Relaxed crystal structures

Sr2Pt (Fm-3m), relaxed in r2SCAN:
{"group": "Fm-3m", "cell": {"a": 7.352}, "sites": [["Sr", "8c", 0.25, 0.25, 0.25], ["Pt", "4a", 0, 0, 0]]}

Sr2As (R-3m), relaxed in r2SCAN:
{"group": "R-3m", "cell": {"a": 4.564, "c": 22.521}, "sites": [["Sr", "6c", 0, 0, 0.2627], ["As", "3a", 0, 0, 0]]}

Sr2Sb (P4/nmm), relaxed in r2SCAN:
{"group": "P4/nmm", "origin": 1, "cell": {"a": 4.975, "c": 9.066}, "sites": [["Sr", "2a", 0, 0, 0], ["Sr", "2c", 0, 0.5, 0.3572], ["Sb", "2c", 0, 0.5, 0.7302]]}

Sr2Sb (P-62m), relaxed in r2SCAN:
{"group": "P-62m", "cell": {"a": 8.897, "c": 4.923}, "sites": [["Sr", "3f", 0.2642, 0, 0], ["Sr", "3g", 0.5981, 0, 0.5], ["Sb", "2c", "1/3", "2/3", 0], ["Sb", "1b", 0, 0, 0.5]]}

Sr2Ge (Fm-3m), relaxed in r2SCAN:
{"group": "Fm-3m", "cell": {"a": 7.646}, "sites": [["Sr", "8c", 0.25, 0.25, 0.25], ["Ge", "4a", 0, 0, 0]]}
